Relaxed surfaces of ZrScCu2As3 (P21/m)

Miller indices refer to the conventional cell with roughly a = 6.8 Å, b = 3.9 Å, c = 9.7 Å, beta = 103.5°. A slab's termination, or an adsorbate's site, needn't be the most stable one. Unless it was free, the lattice is the bulk crystal's, which may come from another functional.

A (001) slab (12 As, 8 Cu, 4 Sc and 4 Zr atoms), relaxed in r2SCAN:
28
Lattice="3.922 0 0 0 6.8142 0 0 0 32.2202" pbc="T T F"
Cu 0.981 5.119 7.927
Cu 2.942 1.707 8.011
As 2.942 3.974 8.124
As 0.981 0.574 8.163
Sc 0.981 2.86 9.798
Zr 2.942 6.23 9.751
As 2.942 1.694 11.379
As 0.981 5.115 11.378
Zr 0.981 0.574 12.979
Sc 2.942 3.962 12.96
As 0.981 2.837 14.5
As 2.942 6.231 14.511
Cu 2.942 1.684 15.243
Cu 0.981 5.105 15.242
Cu 0.981 2.832 16.977
Cu 2.942 6.225 16.978
As 2.942 1.68 17.72
As 0.981 5.1 17.709
Zr 2.942 3.942 19.241
Sc 0.981 0.554 19.261
As 0.981 2.823 20.841
As 2.942 6.215 20.842
Sc 2.942 1.657 22.422
Zr 0.981 5.101 22.469
As 0.981 0.543 24.097
As 2.942 3.943 24.058
Cu 0.981 2.81 24.209
Cu 2.942 6.212 24.293

A (101) slab (18 As, 12 Cu, 6 Sc and 6 Zr atoms), relaxed in r2SCAN:
42
Lattice="3.922 0 0 0 13.145 0 0 0 28.3341" pbc="T T F"
As 2.942 0.171 7.401
Sc 0.981 11.525 7.927
Cu 0.981 1.24 8.028
As 2.942 9.649 7.992
As 2.942 5.929 8.206
Zr 0.981 7.825 8.508
Cu 0.981 4.922 8.914
As 0.981 2.71 9.851
Zr 2.942 0.807 10.12
Cu 2.942 4.022 10.19
As 0.981 12.009 10.544
Cu 2.942 6.706 10.558
Sc 2.942 10.064 10.785
As 0.981 8.119 11.065
As 2.942 5.005 12.376
Sc 0.981 3.119 12.632
Cu 0.981 6.315 12.746
As 2.942 1.193 12.93
Cu 0.981 9.17 13.206
Zr 0.981 12.417 13.272
As 2.942 10.502 13.459
As 0.981 7.367 14.875
Zr 2.942 5.452 15.062
Cu 2.942 8.698 15.128
As 0.981 3.53 15.404
Cu 2.942 11.553 15.588
Sc 2.942 1.604 15.702
As 0.981 12.864 15.958
As 2.942 9.749 17.269
Sc 0.981 7.805 17.549
As 2.942 5.86 17.79
Cu 0.981 11.163 17.776
Cu 0.981 0.702 18.144
Zr 0.981 3.916 18.214
As 2.942 2.013 18.483
Cu 2.942 12.947 19.42
Zr 2.942 10.043 19.826
As 0.981 11.939 20.128
Cu 2.942 3.484 20.306
As 0.981 8.219 20.343
Sc 2.942 6.343 20.407
As 0.981 4.552 20.933

A (11-3) slab (30 As, 20 Cu, 10 Sc and 10 Zr atoms), relaxed in r2SCAN:
70
Lattice="7.8623 0 0 0.0017 13.1034 0 0 0 25.8902" pbc="T T F"
As 0.005 6.042 7.395
As 3.958 6.016 7.424
As 0.005 2.376 8.006
As 3.957 2.39 8.041
Sc 1.962 4.24 7.968
Zr 5.935 4.268 8.016
Cu 1.984 7.062 8.041
Cu 5.912 7.108 8.057
As 0.012 11.766 8.223
As 3.955 11.772 8.217
Sc 1.983 0.546 8.435
Zr 5.911 0.531 8.492
Cu 1.988 10.716 8.792
Cu 5.91 10.719 8.863
As 1.975 8.556 9.831
As 5.925 8.56 9.869
Sc 0.02 6.641 10.186
Zr 3.95 6.681 10.154
Cu 0.036 9.907 10.173
Cu 3.933 9.888 10.176
Cu 0.028 12.58 10.534
As 1.991 4.716 10.586
As 5.909 4.712 10.589
Cu 3.949 12.582 10.55
Sc 0.04 2.77 10.837
Zr 3.919 2.752 10.857
As 1.982 0.857 11.044
As 5.92 0.84 11.062
As 0.023 10.873 12.358
As 3.961 10.868 12.372
Zr 2.006 8.985 12.576
Sc 5.917 8.954 12.586
Cu 1.985 12.17 12.715
Cu 5.929 12.155 12.732
As 3.953 7.042 12.938
As 0.033 7.047 12.953
Cu 2.001 1.918 13.175
Cu 5.919 1.933 13.158
Zr 1.98 5.103 13.314
Sc 5.932 5.135 13.304
As 0.025 3.221 13.518
As 3.963 3.215 13.532
As 2.002 0.128 14.847
As 5.927 0.145 14.828
Zr 0.067 11.336 15.033
Sc 3.946 11.319 15.053
Cu 0.037 1.507 15.34
As 1.994 9.373 15.305
As 5.939 9.376 15.301
Cu 3.958 1.509 15.356
Cu 0.053 4.201 15.714
Cu 3.95 4.181 15.718
Zr 0.036 7.408 15.736
Sc 3.965 7.447 15.704
As 5.923 5.529 16.021
As 2.011 5.532 16.059
Cu 5.938 3.369 17.028
Cu 1.998 3.372 17.098
Zr 5.935 0.454 17.398
Sc 2.001 0.439 17.455
As 0.031 2.317 17.673
As 3.973 2.322 17.667
Cu 2.002 7.027 17.849
Cu 5.936 6.98 17.834
As 0.029 11.699 17.85
Sc 2.024 9.848 17.922
Zr 5.913 9.821 17.875
As 3.981 11.712 17.884
As 3.981 8.046 18.495
As 0.027 8.073 18.467

A (102) slab (18 As, 12 Cu, 6 Sc and 6 Zr atoms), relaxed in r2SCAN:
42
Lattice="3.922 0 0 0 18.5312 0 0 0 26.8658" pbc="T T F"
As 2.942 17.492 7.481
Cu 0.981 0.163 7.797
Sc 0.981 15.921 8.484
As 0.981 2.068 9.145
As 2.942 14.15 9.052
Cu 2.942 3.145 9.645
Zr 2.942 0.296 9.922
Zr 0.981 12.522 10.016
As 2.942 10.611 10.201
As 2.942 5.055 10.905
As 0.981 17.071 10.889
Cu 0.981 9.825 11.151
Cu 0.981 6.16 11.339
Sc 2.942 15.272 11.654
Sc 0.981 3.242 11.782
Cu 2.942 12.008 12.239
As 0.981 13.471 12.413
As 2.942 1.435 12.553
Cu 2.942 9.365 12.628
As 0.981 8.008 12.715
Zr 0.981 18.207 13.39
Zr 2.942 6.18 13.475
Cu 0.981 15.022 14.237
As 2.942 16.379 14.151
As 0.981 4.421 14.313
As 2.942 10.917 14.453
Cu 0.981 12.38 14.627
Sc 2.942 2.614 15.084
Sc 0.981 9.115 15.212
Cu 2.942 18.227 15.527
Cu 2.942 14.562 15.715
As 0.981 0.801 15.961
As 2.942 7.316 15.976
As 0.981 13.776 16.664
Zr 0.981 5.56 16.944
Zr 2.942 11.865 16.85
Cu 0.981 2.711 17.221
As 2.942 3.789 17.721
As 0.981 10.238 17.813
Sc 2.942 8.466 18.382
Cu 2.942 5.693 19.069
As 0.981 6.895 19.385
